Relaxed structures from a DFT study of interstitial N at the coincidence interface of Pnma NiSi(010) with Ta-terminated WC-type TaN(0001)

They can include metastable forms and reference structures, such as a clean host or a free molecule. Learned potentials proposed many of the starting structures, and made any amorphous part.

A slab (N58Ni72Si72Ta76), relaxed in r2SCAN with the first 58 atoms held:
278
Lattice="5.1101 5.5699 0 -15.3303 11.1397 0 0 0 34.4" pbc="T T F"
N -0.074 0.085 13.691
N -1.903 2.437 13.698
N 1.021 2.714 13.693
N -3.801 4.75 13.738
N -0.84 5.051 13.725
N 2.139 5.364 13.677
N 0.242 7.666 13.691
N -10.554 9.184 13.733
N -7.588 9.476 13.725
N -4.634 9.766 13.745
N -12.416 11.509 13.699
N -9.488 11.824 13.68
N -6.497 12.125 13.7
N -11.359 14.149 13.678
N -8.415 14.457 13.674
N -8.675 6.841 13.757
N -5.695 7.109 13.754
N -2.747 7.384 13.77
N -1.7 10.045 13.775
Ta 0.819 4.392 15.137
Ta 1.862 7.042 15.098
Ta -7.904 11.197 15.1
Ta -12.706 13.131 15.128
Ta -9.766 13.466 15.105
Ta -6.839 13.784 15.136
Ta -0.34 1.745 15.156
Ta -2.147 4.115 15.248
Ta 3.726 4.629 15.182
Ta -7.13 6.185 15.24
Ta -4.139 6.348 15.224
Ta -1.116 6.737 15.195
Ta -8.928 8.512 15.241
Ta -5.986 8.781 15.188
Ta -3.072 9.076 15.245
Ta -0.087 9.301 15.15
Ta -13.846 10.562 15.159
Ta -10.824 10.837 15.226
Ta -4.951 11.445 15.183
Si 2.403 5.701 17.246
Ni -6.505 12.171 17.19
Ni 1.123 1.718 17.268
Si -0.159 3.743 17.339
Ni 0.737 7.537 17.307
Si -10.601 8.76 17.346
Si -7.922 10.109 17.319
Si -12.514 11.301 17.301
Si -9.82 14.911 17.269
Ni -1.857 2.303 17.388
Si -2.525 5.937 17.367
Si -5.017 9.732 17.426
Si -2.6 10.581 17.409
Ni -8.991 12.522 17.361
Ni -11.563 13.456 17.361
Si -5.064 4.278 17.529
Ni -9.11 6.964 17.486
Ni -4.237 7.472 17.526
Ni -6.747 7.99 17.485
Ni -1.676 8.162 17.463
N -3.782 4.767 5.366
Ta -0.303 1.73 6.501
Ta -5.163 3.796 6.499
Ta -2.25 4.108 6.455
Ta 0.77 4.382 6.508
Ta 3.732 4.674 6.502
Ta -4.085 6.424 6.498
Ta 1.848 6.995 6.529
Ta -8.914 8.485 6.531
Ta -5.966 8.783 6.54
Ta -3.007 9.08 6.549
Ta -13.748 10.525 6.502
Ta -10.793 10.823 6.511
Ta -7.836 11.121 6.518
Ta -4.879 11.414 6.537
Ta -12.678 13.17 6.501
Ta -9.718 13.462 6.503
Ta -6.754 13.755 6.516
Ta -7.053 6.147 6.558
Ta -1.106 6.715 6.55
N -0.043 0.082 7.97
N -1.931 2.426 7.978
N 1.034 2.719 7.971
N -3.828 4.774 8.014
N -0.856 5.063 7.99
N 2.104 5.362 7.973
N -8.647 6.822 8.008
N -5.704 7.122 8.017
N -2.752 7.416 8.012
N 0.202 7.697 7.994
N -10.528 9.167 7.988
N -7.574 9.461 8
N -4.621 9.757 8.011
N -1.672 10.047 8.02
N -12.413 11.512 7.972
N -9.455 11.804 7.979
N -6.496 12.099 7.992
N -11.34 14.152 7.968
N -8.378 14.443 7.974
Ta -0.328 1.746 9.378
Ta -5.178 3.793 9.414
Ta -2.212 4.087 9.395
Ta 0.746 4.383 9.383
Ta 3.708 4.676 9.377
Ta -7.052 6.139 9.429
Ta -4.101 6.435 9.422
Ta -1.145 6.724 9.41
Ta 1.821 7.024 9.388
Ta -8.931 8.486 9.412
Ta -5.976 8.779 9.421
Ta -3.022 9.07 9.429
Ta -13.774 10.539 9.379
Ta -10.815 10.831 9.389
Ta -7.857 11.125 9.396
Ta -4.898 11.418 9.416
Ta -12.698 13.176 9.377
Ta -9.739 13.469 9.378
Ta -6.78 13.764 9.392
N -0.054 0.083 10.825
N -1.932 2.433 10.833
N 1.023 2.722 10.825
N -0.864 5.062 10.849
N 2.1 5.359 10.825
N -10.543 9.174 10.846
N -12.425 11.514 10.829
N -9.471 11.806 10.832
N -6.506 12.105 10.844
N -11.351 14.155 10.821
N -8.391 14.451 10.826
N -3.822 4.77 10.863
N -8.659 6.828 10.872
N -5.705 7.115 10.879
N -2.751 7.407 10.878
N 0.209 7.703 10.851
N -7.586 9.462 10.857
N -4.627 9.756 10.874
N -1.673 10.046 10.883
Ta -0.326 1.747 12.268
Ta -5.168 3.787 12.301
Ta -2.206 4.087 12.301
Ta 0.754 4.381 12.273
Ta 3.706 4.677 12.267
Ta -7.055 6.138 12.331
Ta -4.094 6.425 12.324
Ta -1.135 6.719 12.302
Ta 1.832 7.02 12.263
Ta -8.935 8.493 12.312
Ta -5.977 8.777 12.313
Ta -3.019 9.065 12.332
Ta -13.777 10.54 12.27
Ta -10.822 10.831 12.289
Ta -7.861 11.127 12.273
Ta -4.9 11.422 12.306
Ta -12.703 13.177 12.262
Ta -9.748 13.474 12.254
Ta -6.784 13.772 12.28
Si -0.546 1.052 18.803
Ni 3.73 4.473 18.803
Si 2.021 2.975 18.875
Ni -14.126 10.656 18.909
Si -7.92 13.857 18.858
Si -3.301 3.028 19.013
Ni -1.589 4.532 19.007
Ni 0.965 5.109 18.954
Si -0.67 6.732 18.992
Ni -11.551 10.014 19.029
Si -10.634 12.146 18.973
Ni -4.058 5.279 19.214
Si -5.77 6.774 19.164
Si -8.233 8.35 19.191
Si -3.162 8.53 19.223
Ni -6.533 10.001 19.184
Si -5.616 12.188 19.24
Ni -1.457 10.082 19.287
Ni -8.999 10.61 19.26
Ni -3.973 10.688 19.326
Ni 1.033 1.654 20.541
Ni -1.58 2.324 20.519
Si 2.676 5.7 20.506
Ni -11.698 13.505 20.531
Si -10.002 14.999 20.544
Si 0.104 3.825 20.597
Si -12.574 11.315 20.607
Ni 0.978 7.245 20.678
Ni -9.123 12.819 20.676
Si -4.971 3.885 20.848
Si -2.413 5.776 20.778
Ni -1.549 7.941 20.824
Si -10.058 9.379 20.778
Si -7.453 11.271 20.846
Ni -6.623 13.47 20.817
Si -7.488 5.744 20.944
Ni -9.189 7.217 20.937
Ni -4.114 7.263 20.901
Si -4.988 9.441 20.924
Ni -6.649 7.918 20.95
Si -0.59 1.065 22.185
Si 1.997 2.923 22.195
Ni 3.67 4.45 22.184
Ni -14.213 10.728 22.245
Si -3.121 2.922 22.321
Ni -1.439 4.437 22.331
Ni 1.105 5.108 22.254
Si -10.791 12.26 22.274
Si -8.254 14.131 22.343
Si -0.568 6.631 22.408
Ni -11.67 10.058 22.355
Ni -9.12 10.721 22.392
Ni -3.992 5.126 22.498
Si -3.117 8.514 22.547
Si -5.701 12.203 22.532
Si -5.68 6.64 22.599
Si -8.235 8.532 22.569
Ni -6.55 10.027 22.596
Ni -1.433 10.021 22.581
Ni -4 10.69 22.604
Ni 1.025 1.675 23.885
Ni -1.504 2.308 23.888
Si 0.181 3.822 23.937
Si 2.703 5.633 23.912
Ni -11.784 13.531 23.91
Si -10.102 15.066 23.924
Ni 1.069 7.19 23.998
Si -12.59 11.349 23.978
Ni -9.23 12.886 23.985
Si -2.352 5.703 24.09
Si -10.137 9.484 24.067
Si -7.583 11.354 24.15
Ni -6.689 13.546 24.1
Si -4.892 3.839 24.195
Ni -9.223 7.246 24.183
Ni -4.036 7.216 24.208
Ni -1.465 7.891 24.154
Si -7.512 5.698 24.305
Ni -6.641 7.889 24.285
Si -4.968 9.417 24.287
Si -0.646 0.995 25.481
Ni -14.199 10.766 25.533
Si -2.934 2.829 25.611
Ni -1.324 4.431 25.62
Ni 3.616 4.397 25.589
Ni 1.157 4.993 25.602
Ni -9.203 10.77 25.675
Si -10.745 12.465 25.653
Si -8.308 14.216 25.669
Si 1.925 2.754 25.761
Si -0.412 6.574 25.774
Si -3.036 8.552 25.799
Si -8.375 8.661 25.77
Ni -6.645 10.091 25.814
Ni -11.712 10.203 25.774
Si -5.791 12.259 25.788
Ni -3.886 5.027 25.898
Si -5.6 6.544 25.907
Ni -1.306 9.984 25.947
Ni -4.066 10.742 25.915
Ni 1.416 7.014 27.226
Ni -6.761 7.955 27.159
Ni 0.696 1.359 27.283
Ni -3.978 7.24 27.304
Ni -9.337 7.403 27.311
Ni -1.385 7.792 27.34
Si -12.572 11.654 27.345
Ni -6.871 13.567 27.312
Ni -11.613 13.802 27.339
Si 0.044 3.612 27.406
Si -2.241 5.766 27.444
Si -4.713 3.517 27.488
Si -7.58 5.971 27.515
Si -10.198 9.46 27.484
Si -10.338 15.855 27.497
Si 2.304 4.772 27.624
Si -5.085 9.261 27.581
Si -8.014 11.502 27.572
Ni -2.404 3.573 27.717
Si -1.513 1.451 27.844
Ni -10.303 11.677 27.759
Ni -2.951 9.489 27.896
Ni -5.869 11.28 27.865
Si -9.239 13.707 27.885

A slab (N58Ni72Si72Ta76), relaxed in r2SCAN with the first 58 atoms held:
278
Lattice="5.1101 5.5699 0 -15.3303 11.1397 0 0 0 34.4" pbc="T T F"
N -0.074 0.085 13.691
N -1.903 2.437 13.698
N 1.021 2.714 13.693
N -3.801 4.75 13.738
N -0.84 5.051 13.725
N 2.139 5.364 13.677
N 0.242 7.666 13.691
N -10.554 9.184 13.733
N -7.588 9.476 13.725
N -4.634 9.766 13.745
N -12.416 11.509 13.699
N -9.488 11.824 13.68
N -6.497 12.125 13.7
N -11.359 14.149 13.678
N -8.415 14.457 13.674
N -8.675 6.841 13.757
N -5.695 7.109 13.754
N -2.747 7.384 13.77
N -1.7 10.045 13.775
Ta 0.819 4.392 15.137
Ta 1.862 7.042 15.098
Ta -7.904 11.197 15.1
Ta -12.706 13.131 15.128
Ta -9.766 13.466 15.105
Ta -6.839 13.784 15.136
Ta -0.34 1.745 15.156
Ta -2.147 4.115 15.248
Ta 3.726 4.629 15.182
Ta -7.13 6.185 15.24
Ta -4.139 6.348 15.224
Ta -1.116 6.737 15.195
Ta -8.928 8.512 15.241
Ta -5.986 8.781 15.188
Ta -3.072 9.076 15.245
Ta -0.087 9.301 15.15
Ta -13.846 10.562 15.159
Ta -10.824 10.837 15.226
Ta -4.951 11.445 15.183
Si 2.403 5.701 17.246
Ni -6.505 12.171 17.19
Ni 1.123 1.718 17.268
Si -0.159 3.743 17.339
Ni 0.737 7.537 17.307
Si -10.601 8.76 17.346
Si -7.922 10.109 17.319
Si -12.514 11.301 17.301
Si -9.82 14.911 17.269
Ni -1.857 2.303 17.388
Si -2.525 5.937 17.367
Si -5.017 9.732 17.426
Si -2.6 10.581 17.409
Ni -8.991 12.522 17.361
Ni -11.563 13.456 17.361
Si -5.064 4.278 17.529
Ni -9.11 6.964 17.486
Ni -4.237 7.472 17.526
Ni -6.747 7.99 17.485
Ni -1.676 8.162 17.463
N -14.325 11.991 5.51
Ta -13.617 10.436 6.443
Ta -12.671 13.195 6.448
Ta -0.351 1.875 6.458
Ta -5.158 3.811 6.539
Ta -2.212 4.135 6.53
Ta 0.762 4.456 6.523
Ta 3.695 4.653 6.493
Ta -7.028 6.135 6.549
Ta -4.08 6.446 6.546
Ta -1.126 6.758 6.533
Ta 1.838 7.053 6.52
Ta -8.884 8.458 6.536
Ta -5.944 8.764 6.546
Ta -2.998 9.076 6.549
Ta -10.727 10.781 6.506
Ta -7.823 11.097 6.524
Ta -4.87 11.399 6.537
Ta -9.739 13.449 6.505
Ta -6.73 13.722 6.513
N -12.404 11.487 7.943
N -11.354 14.145 7.938
N -0.087 0.078 7.971
N -1.967 2.452 7.997
N 1.008 2.743 7.96
N -3.818 4.788 8.011
N -0.865 5.092 7.994
N 2.097 5.374 7.981
N -8.644 6.815 8.013
N -5.692 7.115 8.022
N -2.741 7.421 8.017
N 0.214 7.723 8.002
N -10.514 9.146 7.989
N -7.563 9.448 8.006
N -4.613 9.75 8.018
N -1.662 10.053 8.021
N -9.447 11.789 7.98
N -6.489 12.085 7.995
N -8.386 14.403 7.982
Ta -0.336 1.747 9.368
Ta -5.173 3.805 9.42
Ta -2.217 4.101 9.409
Ta 0.742 4.391 9.39
Ta 3.704 4.678 9.369
Ta -7.051 6.14 9.433
Ta -4.096 6.44 9.43
Ta -1.139 6.739 9.415
Ta 1.817 7.032 9.396
Ta -8.929 8.478 9.416
Ta -5.972 8.775 9.427
Ta -3.018 9.075 9.433
Ta -13.783 10.533 9.356
Ta -10.815 10.821 9.385
Ta -7.852 11.115 9.4
Ta -4.896 11.412 9.419
Ta -12.704 13.169 9.358
Ta -9.741 13.457 9.376
Ta -6.78 13.753 9.392
N -0.057 0.084 10.811
N -1.932 2.436 10.837
N 1.022 2.72 10.815
N 2.1 5.361 10.826
N -10.544 9.17 10.846
N -12.431 11.512 10.813
N -9.472 11.802 10.829
N -6.506 12.101 10.846
N -11.356 14.151 10.811
N -8.395 14.449 10.818
N -3.82 4.775 10.871
N -0.863 5.07 10.854
N -8.658 6.825 10.875
N -5.704 7.115 10.883
N -2.747 7.412 10.881
N 0.212 7.708 10.854
N -7.584 9.458 10.861
N -4.625 9.754 10.877
N -1.672 10.05 10.886
Ta -0.325 1.746 12.264
Ta -5.167 3.789 12.306
Ta -2.204 4.088 12.307
Ta 0.756 4.38 12.273
Ta 3.706 4.675 12.262
Ta -7.055 6.139 12.334
Ta -4.093 6.427 12.329
Ta -1.134 6.721 12.306
Ta 1.834 7.021 12.266
Ta -8.936 8.492 12.314
Ta -5.978 8.777 12.316
Ta -3.018 9.066 12.335
Ta -13.778 10.539 12.261
Ta -10.824 10.83 12.287
Ta -7.862 11.126 12.274
Ta -4.901 11.421 12.308
Ta -12.703 13.175 12.254
Ta -9.749 13.472 12.251
Ta -6.786 13.771 12.279
Si -0.547 1.053 18.804
Ni 3.729 4.473 18.803
Si 2.021 2.975 18.875
Ni -14.127 10.656 18.91
Si -7.921 13.858 18.859
Si -3.301 3.028 19.013
Ni -1.589 4.533 19.007
Ni 0.964 5.11 18.954
Si -0.67 6.733 18.993
Ni -11.552 10.014 19.029
Si -10.634 12.146 18.974
Ni -4.059 5.279 19.215
Si -5.77 6.775 19.165
Si -8.233 8.35 19.191
Si -3.162 8.529 19.224
Ni -6.533 10.002 19.184
Si -5.616 12.189 19.241
Ni -1.458 10.082 19.287
Ni -8.999 10.61 19.26
Ni -3.974 10.688 19.326
Ni 1.032 1.655 20.542
Ni -1.58 2.325 20.521
Si 2.675 5.701 20.507
Ni -11.698 13.506 20.532
Si -10.003 14.999 20.545
Si 0.103 3.826 20.598
Si -12.575 11.315 20.608
Ni 0.977 7.246 20.679
Ni -9.124 12.82 20.677
Si -4.972 3.885 20.849
Si -2.413 5.777 20.779
Ni -1.55 7.941 20.825
Si -10.059 9.38 20.779
Si -7.453 11.272 20.846
Ni -6.624 13.471 20.817
Si -7.489 5.744 20.944
Ni -9.189 7.218 20.938
Ni -4.114 7.264 20.902
Si -4.988 9.442 20.925
Ni -6.65 7.919 20.951
Si -0.591 1.066 22.187
Si 1.996 2.924 22.196
Ni 3.668 4.452 22.185
Ni -14.214 10.729 22.245
Si -3.122 2.923 22.323
Ni -1.44 4.438 22.332
Ni 1.104 5.109 22.256
Si -10.792 12.261 22.275
Si -8.255 14.132 22.344
Si -0.569 6.632 22.41
Ni -11.671 10.059 22.356
Ni -9.121 10.722 22.393
Ni -3.993 5.127 22.499
Si -3.118 8.515 22.548
Si -5.701 12.204 22.533
Si -5.681 6.641 22.6
Si -8.235 8.533 22.57
Ni -6.55 10.028 22.597
Ni -1.434 10.023 22.583
Ni -4 10.691 22.605
Ni 1.024 1.676 23.887
Ni -1.505 2.309 23.89
Si 0.18 3.823 23.939
Si 2.701 5.633 23.913
Ni -11.785 13.532 23.911
Si -10.103 15.067 23.925
Ni 1.067 7.191 24
Si -12.591 11.35 23.979
Ni -9.231 12.887 23.986
Si -2.354 5.704 24.092
Si -10.138 9.485 24.068
Ni -6.689 13.547 24.101
Si -4.894 3.841 24.197
Ni -9.224 7.247 24.184
Ni -4.037 7.218 24.21
Ni -1.466 7.893 24.156
Si -7.583 11.355 24.151
Si -7.513 5.699 24.306
Ni -6.641 7.89 24.287
Si -4.969 9.419 24.289
Si -0.647 0.996 25.482
Ni -14.2 10.767 25.534
Si -2.936 2.831 25.613
Ni -1.326 4.433 25.621
Ni 3.615 4.398 25.59
Ni 1.155 4.994 25.605
Ni -9.204 10.771 25.677
Si -10.745 12.467 25.654
Si -8.309 14.217 25.669
Si 1.924 2.755 25.762
Si -0.414 6.575 25.776
Si -3.038 8.553 25.803
Si -8.375 8.661 25.772
Ni -6.646 10.092 25.817
Ni -11.712 10.204 25.775
Si -5.791 12.26 25.79
Ni -3.887 5.029 25.901
Si -5.602 6.546 25.909
Ni -1.308 9.986 25.95
Ni -4.066 10.743 25.917
Ni 1.414 7.016 27.228
Ni -6.762 7.957 27.164
Ni 0.695 1.36 27.283
Ni -3.979 7.242 27.308
Ni -9.338 7.404 27.313
Ni -1.386 7.793 27.343
Si -12.573 11.655 27.346
Ni -6.871 13.568 27.313
Ni -11.614 13.803 27.34
Si 0.043 3.613 27.406
Si -2.243 5.767 27.447
Si -4.714 3.52 27.49
Si -7.581 5.973 27.518
Si -10.199 9.461 27.486
Si -10.338 15.856 27.498
Si 2.303 4.774 27.626
Si -5.085 9.264 27.585
Si -8.015 11.503 27.574
Ni -2.406 3.575 27.719
Si -1.514 1.453 27.845
Ni -10.304 11.678 27.76
Ni -2.951 9.49 27.9
Ni -5.87 11.282 27.867
Si -9.239 13.709 27.885

A slab (N58Ni72Si72Ta76), relaxed in r2SCAN with the first 58 atoms held:
278
Lattice="5.1101 5.5699 0 -15.3303 11.1397 0 0 0 34.4" pbc="T T F"
N -0.074 0.085 13.691
N -1.903 2.437 13.698
N 1.021 2.714 13.693
N -3.801 4.75 13.738
N -0.84 5.051 13.725
N 2.139 5.364 13.677
N 0.242 7.666 13.691
N -10.554 9.184 13.733
N -7.588 9.476 13.725
N -4.634 9.766 13.745
N -12.416 11.509 13.699
N -9.488 11.824 13.68
N -6.497 12.125 13.7
N -11.359 14.149 13.678
N -8.415 14.457 13.674
N -8.675 6.841 13.757
N -5.695 7.109 13.754
N -2.747 7.384 13.77
N -1.7 10.045 13.775
Ta 0.819 4.392 15.137
Ta 1.862 7.042 15.098
Ta -7.904 11.197 15.1
Ta -12.706 13.131 15.128
Ta -9.766 13.466 15.105
Ta -6.839 13.784 15.136
Ta -0.34 1.745 15.156
Ta -2.147 4.115 15.248
Ta 3.726 4.629 15.182
Ta -7.13 6.185 15.24
Ta -4.139 6.348 15.224
Ta -1.116 6.737 15.195
Ta -8.928 8.512 15.241
Ta -5.986 8.781 15.188
Ta -3.072 9.076 15.245
Ta -0.087 9.301 15.15
Ta -13.846 10.562 15.159
Ta -10.824 10.837 15.226
Ta -4.951 11.445 15.183
Si 2.403 5.701 17.246
Ni -6.505 12.171 17.19
Ni 1.123 1.718 17.268
Si -0.159 3.743 17.339
Ni 0.737 7.537 17.307
Si -10.601 8.76 17.346
Si -7.922 10.109 17.319
Si -12.514 11.301 17.301
Si -9.82 14.911 17.269
Ni -1.857 2.303 17.388
Si -2.525 5.937 17.367
Si -5.017 9.732 17.426
Si -2.6 10.581 17.409
Ni -8.991 12.522 17.361
Ni -11.563 13.456 17.361
Si -5.064 4.278 17.529
Ni -9.11 6.964 17.486
Ni -4.237 7.472 17.526
Ni -6.747 7.99 17.485
Ni -1.676 8.162 17.463
Ta -0.317 1.745 6.504
Ta -5.16 3.797 6.535
Ta -2.203 4.093 6.522
Ta 0.757 4.385 6.508
Ta 3.72 4.674 6.5
Ta -7.036 6.135 6.544
Ta -4.082 6.434 6.542
Ta -1.127 6.73 6.529
Ta 1.832 7.024 6.513
Ta -8.913 8.476 6.529
Ta -5.958 8.771 6.54
Ta -3.004 9.069 6.544
Ta -13.758 10.533 6.501
Ta -10.796 10.822 6.509
Ta -7.837 11.113 6.519
Ta -4.88 11.408 6.535
Ta -12.685 13.173 6.5
Ta -9.722 13.462 6.502
Ta -6.761 13.753 6.514
N -0.049 0.083 7.969
N -1.935 2.432 7.981
N 1.026 2.723 7.971
N -3.819 4.775 8.005
N -0.861 5.069 7.99
N 2.1 5.362 7.974
N -8.652 6.82 8.007
N -5.698 7.114 8.014
N -2.743 7.412 8.011
N 0.214 7.707 7.996
N -10.532 9.165 7.986
N -7.575 9.456 7.999
N -4.619 9.752 8.011
N -1.666 10.049 8.014
N -12.418 11.513 7.971
N -9.458 11.803 7.977
N -6.498 12.096 7.99
N -11.344 14.153 7.967
N -8.382 14.444 7.972
Ta -0.329 1.746 9.38
Ta -5.173 3.797 9.415
Ta -2.214 4.091 9.402
Ta 0.746 4.385 9.385
Ta 3.705 4.677 9.376
Ta -7.054 6.139 9.427
Ta -4.097 6.434 9.424
Ta -1.139 6.729 9.409
Ta 1.821 7.023 9.388
Ta -8.934 8.484 9.41
Ta -5.976 8.777 9.421
Ta -3.021 9.071 9.427
Ta -13.776 10.539 9.378
Ta -10.817 10.83 9.388
Ta -7.858 11.123 9.395
Ta -4.899 11.416 9.414
Ta -12.701 13.177 9.376
Ta -9.742 13.469 9.376
Ta -6.782 13.762 9.39
N -0.055 0.083 10.825
N -1.933 2.433 10.835
N 1.021 2.723 10.825
N 2.099 5.359 10.825
N -10.544 9.173 10.845
N -12.426 11.514 10.828
N -9.472 11.806 10.831
N -6.507 12.104 10.843
N -11.352 14.155 10.82
N -8.392 14.45 10.824
N -3.821 4.771 10.867
N -0.863 5.066 10.851
N -8.66 6.827 10.871
N -5.705 7.114 10.878
N -2.748 7.409 10.877
N 0.211 7.704 10.851
N -7.586 9.46 10.856
N -4.627 9.754 10.873
N -1.673 10.048 10.881
Ta -0.326 1.747 12.269
Ta -5.168 3.787 12.303
Ta -2.205 4.087 12.304
Ta 0.754 4.381 12.273
Ta 3.706 4.676 12.267
Ta -7.055 6.138 12.331
Ta -4.094 6.426 12.326
Ta -1.135 6.72 12.303
Ta 1.833 7.02 12.264
Ta -8.935 8.492 12.311
Ta -5.978 8.777 12.313
Ta -3.019 9.066 12.332
Ta -13.778 10.54 12.27
Ta -10.822 10.831 12.289
Ta -7.861 11.127 12.272
Ta -4.901 11.421 12.305
Ta -12.703 13.177 12.261
Ta -9.748 13.473 12.254
Ta -6.784 13.772 12.279
Si -0.547 1.052 18.803
Ni 3.726 4.473 18.802
Si 2.018 2.974 18.876
Ni -14.131 10.653 18.909
Si -7.935 13.859 18.866
Si -3.301 3.03 19.013
Ni -1.588 4.534 19.005
Ni 0.966 5.109 18.956
Si -0.666 6.735 18.994
Ni -11.556 10.011 19.029
Si -10.636 12.143 18.974
Ni -4.055 5.283 19.214
Si -5.766 6.78 19.168
Si -8.229 8.351 19.19
Si -3.157 8.534 19.222
Ni -6.532 10.003 19.186
Si -5.614 12.19 19.239
Ni -1.453 10.087 19.287
Ni -8.999 10.612 19.259
Ni -3.969 10.692 19.324
Ni 1.026 1.654 20.545
Ni -1.579 2.325 20.519
Si 2.673 5.7 20.507
Ni -11.707 13.501 20.529
Si -10.013 14.995 20.545
Si 0.1 3.829 20.6
Si -12.586 11.31 20.606
Ni 0.982 7.251 20.683
Ni -9.134 12.814 20.686
Si -2.405 5.784 20.777
Ni -1.542 7.948 20.825
Si -10.056 9.378 20.775
Si -7.454 11.273 20.847
Ni -6.625 13.472 20.81
Si -4.963 3.892 20.851
Si -7.482 5.751 20.943
Ni -9.185 7.219 20.935
Ni -4.104 7.271 20.9
Si -4.981 9.449 20.926
Ni -6.643 7.926 20.956
Si -0.598 1.062 22.188
Si 1.993 2.917 22.202
Ni 3.659 4.446 22.188
Si -3.11 2.929 22.324
Ni -1.435 4.449 22.336
Ni 1.106 5.11 22.258
Ni -11.678 10.049 22.339
Ni -14.228 10.718 22.252
Si -10.816 12.247 22.277
Si -8.262 14.126 22.341
Si -0.558 6.644 22.416
Ni -9.125 10.72 22.394
Ni -3.978 5.137 22.499
Si -3.108 8.53 22.547
Si -5.696 12.208 22.527
Si -5.663 6.648 22.596
Si -8.234 8.534 22.571
Ni -6.546 10.033 22.596
Ni -1.422 10.036 22.584
Ni -3.993 10.704 22.606
Ni 1.008 1.666 23.89
Ni -1.498 2.306 23.899
Si 0.178 3.834 23.939
Si 2.71 5.634 23.924
Ni -11.801 13.506 23.933
Si -10.13 15.042 23.924
Ni 1.082 7.21 24.003
Si -12.63 11.326 23.965
Ni -9.253 12.858 23.966
Si -2.339 5.725 24.096
Si -10.134 9.486 24.066
Si -7.578 11.36 24.149
Ni -6.688 13.547 24.082
Si -4.88 3.858 24.199
Ni -4.021 7.242 24.212
Ni -9.223 7.258 24.195
Ni -1.454 7.914 24.16
Si -7.509 5.711 24.311
Ni -6.613 7.907 24.27
Si -4.961 9.452 24.297
Si -0.635 0.991 25.505
Si -2.917 2.863 25.613
Ni 3.615 4.382 25.628
Ni -1.306 4.464 25.633
Ni 1.161 5.037 25.591
Ni -14.229 10.709 25.553
Si -8.335 14.147 25.616
Si 1.886 2.815 25.7
Si -8.316 8.67 25.72
Ni -11.724 10.156 25.658
Ni -9.198 10.761 25.705
Si -10.77 12.387 25.659
Si -0.397 6.617 25.792
Si -3.034 8.593 25.801
Ni -6.64 10.141 25.849
Si -5.842 12.331 25.838
Ni -3.869 5.056 25.897
Si -5.589 6.561 25.9
Ni -4.081 10.79 25.922
Ni -1.291 10.006 25.954
Ni 1.46 7.05 27.236
Ni -6.739 7.971 27.154
Ni 0.787 1.398 27.264
Ni -3.978 7.276 27.301
Ni -9.314 7.46 27.274
Ni -1.383 7.834 27.349
Ni -11.759 13.608 27.276
Si 0.091 3.632 27.408
Si -2.237 5.807 27.448
Si -12.59 11.452 27.384
Ni -6.974 13.67 27.407
Si -4.686 3.539 27.487
Si -7.582 5.999 27.514
Si -10.403 15.903 27.549
Si 2.313 4.848 27.607
Si -5.094 9.297 27.61
Si -10.095 9.504 27.557
Si -7.926 11.583 27.551
Ni -2.368 3.611 27.723
Si -1.45 1.51 27.839
Ni -10.148 11.749 27.837
Ni -2.959 9.523 27.897
Ni -5.794 11.338 27.907
Si -9.338 13.792 27.881
N -11.732 10.042 27.968
